Relaxed point defects in Sn5Hf3O16 (C2)

Each is one defect in a periodic cell, named by the atoms that it adds and removes. Nearby atoms may have rearranged, and its site needn't be the most stable one. Unless it was free, the lattice is the bulk crystal's, which may come from another functional.

One interstitial H atom (HHf12O64Sn20, charge +1), loosely relaxed in r2SCAN+rVV10:
97
Lattice="10.4302 0 0.0106 0 -11.4242 0 5.0549 -5.7121 -9.6098" pbc="T T T"
Hf 5.062 -10.418 -9.608
O 11.192 -12.051 -8.523
O 5.971 -12.025 -8.514
O 13.794 -10.832 -8.518
O 5.96 -6.299 -8.518
O 11.169 -6.33 -8.532
O 8.57 -5.104 -8.524
O 13.79 -5.119 -8.523
O 6.005 -14.852 -8.367
O 11.24 -14.929 -8.31
O 8.617 -13.664 -8.312
O 13.807 -13.677 -8.268
O 8.623 -10.869 -8.302
O 11.182 -9.193 -8.327
O 5.976 -9.147 -8.299
O 13.793 -7.97 -8.323
O 8.566 -7.949 -8.271
H 8.983 -11.339 -7.45
Sn 7.699 -15.25 -7.22
Sn 12.955 -15.284 -7.188
Sn 10.365 -13.394 -7.223
Sn 5.098 -13.318 -7.211
Sn 12.913 -9.551 -7.222
Sn 5.047 -7.566 -7.222
Sn 10.312 -7.606 -7.213
Sn 7.634 -9.414 -7.131
O 6.832 -13.649 -6.153
O 4.222 -14.877 -6.08
O 9.421 -14.892 -6.111
O 12.041 -13.712 -6.09
O 9.401 -11.97 -6.074
O 4.188 -9.162 -6.118
O 9.403 -9.146 -6.075
O 12.033 -7.961 -6.143
O 6.747 -7.897 -6.074
O 4.233 -12.025 -5.908
O 6.83 -10.793 -5.898
O 12.062 -10.833 -5.905
O 4.206 -6.293 -5.901
O 9.449 -6.315 -5.899
O 6.842 -5.079 -5.884
O 12.057 -5.127 -5.896
Hf 2.555 -12.448 -4.812
Hf 7.708 -12.419 -4.806
Sn 10.358 -10.458 -4.827
Hf 5.116 -10.412 -4.811
Hf 7.76 -6.675 -4.79
Hf 12.932 -6.735 -4.797
Sn 5.127 -4.751 -4.788
Hf 10.369 -4.712 -4.803
O 11.23 -12.049 -3.758
O 6.036 -12.035 -3.726
O 3.426 -10.839 -3.72
O 8.646 -10.816 -3.749
O 6.037 -6.304 -3.686
O 11.253 -6.316 -3.697
O 3.416 -5.114 -3.701
O 8.663 -5.102 -3.71
O 6.054 -9.184 -3.493
O 11.282 -9.166 -3.543
O 3.466 -7.965 -3.503
O 8.641 -7.949 -3.478
O 6.065 -3.451 -3.52
O 11.295 -3.474 -3.484
O 3.452 -2.247 -3.46
O 8.686 -2.235 -3.53
Sn 2.565 -9.552 -2.433
Sn 7.779 -9.548 -2.41
Sn 5.174 -7.604 -2.39
Sn 10.369 -7.622 -2.425
Sn 2.576 -3.834 -2.381
Sn 7.794 -3.819 -2.423
Sn 5.178 -1.901 -2.4
Sn 10.399 -1.894 -2.405
O 1.664 -7.973 -1.36
O 4.258 -9.164 -1.294
O 9.488 -9.165 -1.285
O 6.885 -7.973 -1.292
O 9.508 -3.468 -1.312
O 1.676 -2.252 -1.299
O 6.907 -2.25 -1.338
O 4.287 -3.468 -1.241
O 4.312 -12.031 -1.102
O 9.526 -12.025 -1.108
O 1.709 -10.822 -1.114
O 6.915 -10.833 -1.113
O 4.292 -6.312 -1.052
O 9.562 -6.318 -1.092
O 6.964 -5.12 -1.108
O 1.776 -5.096 -1.01
Sn 10.435 -10.457 -0.011
Hf 5.216 -10.433 -0.014
Hf 2.547 -6.803 -0.034
Hf 7.872 -6.742 -0.008
Sn 5.271 -4.773 -0.033
Hf 2.619 -0.995 -0.009
Hf 7.806 -1.004 -0.016

One interstitial H atom (HHf12O64Sn20, charge -1), loosely relaxed in r2SCAN+rVV10:
97
Lattice="10.4302 0 0.0106 0 -11.4242 0 5.0549 -5.7121 -9.6098" pbc="T T T"
Sn 5.054 -16.194 -9.599
Hf 10.27 -16.126 -9.582
Hf 5.061 -10.435 -9.602
Hf 7.707 -6.724 -9.582
Hf 12.86 -6.712 -9.564
O 5.949 -12.046 -8.531
O 11.171 -12.038 -8.514
O 8.56 -10.835 -8.52
O 13.775 -10.827 -8.508
O 5.973 -6.332 -8.498
O 11.153 -6.327 -8.498
O 8.564 -5.118 -8.496
O 13.776 -5.1 -8.485
O 5.98 -14.89 -8.346
O 11.199 -14.888 -8.274
O 8.618 -13.706 -8.338
O 13.779 -13.658 -8.262
O 5.978 -9.2 -8.278
O 11.187 -9.179 -8.331
O 8.569 -7.978 -8.255
O 13.809 -7.963 -8.284
Sn 7.682 -15.261 -7.197
Sn 12.913 -15.257 -7.164
Sn 5.085 -13.331 -7.218
Sn 10.29 -13.317 -7.176
Sn 7.699 -9.587 -7.17
Sn 12.893 -9.554 -7.206
Sn 5.092 -7.602 -7.18
Sn 10.29 -7.627 -7.187
O 6.851 -13.604 -6.251
O 4.203 -14.878 -6.07
O 9.397 -14.909 -6.096
O 12.013 -13.683 -6.074
O 4.167 -9.164 -6.105
O 9.415 -9.205 -6.068
O 6.807 -7.997 -6.092
O 12.006 -7.981 -6.143
O 4.251 -12.031 -5.896
O 6.832 -10.858 -5.866
O 12.045 -10.846 -5.892
O 4.214 -6.31 -5.88
O 9.43 -6.318 -5.907
O 6.813 -5.094 -5.86
O 12.002 -5.144 -5.931
O 9.396 -12.082 -5.849
Hf 2.57 -12.44 -4.802
Sn 10.315 -10.53 -4.788
Hf 5.147 -10.394 -4.806
Hf 12.918 -6.752 -4.797
Hf 7.748 -6.723 -4.794
Hf 10.356 -4.714 -4.778
Hf 7.632 -12.563 -4.688
Sn 5.104 -4.738 -4.72
O 3.18 -5.171 -3.758
O 6.506 -2.887 -3.772
O 11.317 -12.019 -3.67
O 8.616 -10.866 -3.679
O 3.431 -10.829 -3.722
O 6.052 -6.481 -3.748
O 11.179 -6.373 -3.737
O 8.636 -5.109 -3.697
O 6.017 -11.866 -3.62
O 6.062 -9.193 -3.468
O 11.252 -9.208 -3.518
O 3.445 -8 -3.507
O 8.644 -7.976 -3.46
O 11.312 -3.477 -3.469
O 3.494 -2.256 -3.471
O 8.863 -2.219 -3.477
H 5.199 -4.413 -3.052
Sn 2.544 -9.566 -2.422
Sn 7.777 -9.566 -2.385
Sn 5.163 -7.644 -2.39
Sn 10.37 -7.643 -2.4
Sn 2.597 -3.851 -2.387
Sn 7.832 -3.754 -2.422
Sn 5.22 -1.865 -2.408
Sn 10.471 -1.879 -2.35
O 4.259 -9.2 -1.298
O 9.492 -9.185 -1.256
O 1.68 -7.961 -1.345
O 6.877 -7.988 -1.265
O 9.528 -3.462 -1.273
O 4.308 -3.427 -1.259
O 1.725 -2.27 -1.272
O 6.916 -2.233 -1.274
O 4.326 -12.029 -1.077
O 9.537 -12.042 -1.052
O 1.712 -10.837 -1.081
O 4.3 -6.318 -1.111
O 9.53 -6.333 -1.086
O 1.711 -5.115 -1.073
O 6.94 -5.079 -1.123
O 6.921 -10.819 -1.047
Hf 2.587 -6.741 0.002
Hf 7.835 -6.718 -0.007
Sn 5.222 -4.763 -0.008

One interstitial H atom (HHf12O64Sn20, atomic moments summing to 0.6 μB), loosely relaxed in r2SCAN+rVV10:
97
Lattice="10.4302 0 0.0106 0 -11.4242 0 5.0549 -5.7121 -9.6098" pbc="T T T"
Sn 5.057 -16.182 -9.609
Hf 10.272 -16.129 -9.602
Hf 7.631 -12.445 -9.594
Hf 12.904 -12.434 -9.598
Sn 10.269 -10.472 -9.596
O 5.95 -12.026 -8.509
O 11.19 -12.026 -8.498
O 8.556 -10.822 -8.511
O 13.794 -10.826 -8.503
O 5.968 -6.317 -8.513
O 11.169 -6.318 -8.514
O 8.57 -5.113 -8.514
O 13.772 -5.105 -8.511
O 5.989 -14.873 -8.341
O 11.211 -14.884 -8.297
O 8.603 -13.683 -8.307
O 13.799 -13.664 -8.26
O 5.992 -9.176 -8.304
O 11.2 -9.166 -8.329
O 13.813 -7.964 -8.307
O 8.578 -7.945 -8.259
Sn 7.7 -15.256 -7.215
Sn 12.923 -15.257 -7.184
Sn 5.095 -13.325 -7.204
Sn 10.313 -13.318 -7.198
Sn 7.707 -9.544 -7.194
Sn 12.915 -9.545 -7.214
Sn 5.096 -7.606 -7.207
Sn 10.311 -7.612 -7.205
O 6.829 -13.657 -6.151
O 4.21 -14.881 -6.082
O 9.414 -14.89 -6.104
O 12.025 -13.682 -6.085
O 4.196 -9.175 -6.112
O 9.42 -9.166 -6.071
O 6.805 -7.975 -6.098
O 12.037 -7.955 -6.139
O 4.238 -12.031 -5.896
O 9.441 -12.032 -5.892
O 6.838 -10.826 -5.895
O 12.065 -10.819 -5.888
O 4.218 -6.316 -5.907
O 9.456 -6.314 -5.902
O 6.85 -5.11 -5.897
O 12.038 -5.12 -5.903
Hf 2.55 -12.431 -4.805
Hf 7.717 -12.44 -4.799
Sn 10.351 -10.47 -4.799
Hf 5.138 -10.419 -4.806
Hf 7.776 -6.73 -4.814
Hf 12.932 -6.727 -4.801
Sn 5.137 -4.759 -4.809
Hf 10.354 -4.706 -4.796
O 3.379 -5.079 -3.754
O 6.038 -12.016 -3.704
O 11.265 -12.024 -3.697
O 3.435 -10.821 -3.716
O 8.639 -10.82 -3.708
O 6.04 -6.363 -3.749
O 11.246 -6.319 -3.705
O 8.644 -5.115 -3.71
O 6.106 -3.395 -3.585
O 6.072 -9.186 -3.49
O 11.283 -9.164 -3.525
O 3.461 -7.955 -3.504
O 8.663 -7.954 -3.463
O 11.284 -3.46 -3.489
O 3.453 -2.239 -3.462
O 8.687 -2.246 -3.502
Sn 2.564 -9.545 -2.415
Sn 7.79 -9.545 -2.386
Sn 5.178 -7.623 -2.397
Sn 10.39 -7.611 -2.395
H 5.14 -4.931 -2.417
Sn 2.562 -3.819 -2.386
Sn 7.791 -3.823 -2.412
Sn 5.177 -1.881 -2.399
Sn 10.391 -1.887 -2.394
O 4.278 -9.187 -1.308
O 9.503 -9.168 -1.266
O 1.688 -7.953 -1.338
O 6.893 -7.962 -1.291
O 9.498 -3.463 -1.299
O 1.664 -2.248 -1.293
O 6.901 -2.24 -1.335
O 4.252 -3.401 -1.215
O 4.315 -12.016 -1.094
O 9.519 -12.026 -1.088
O 1.713 -10.818 -1.09
O 6.918 -10.822 -1.084
O 9.535 -6.319 -1.085
O 1.71 -5.115 -1.09
O 6.955 -5.087 -1.06
O 4.313 -6.365 -1.047
Hf 0.002 -4.708 -0.002
Hf 2.635 -1.012 0.001
Hf 7.803 -1.008 0.007
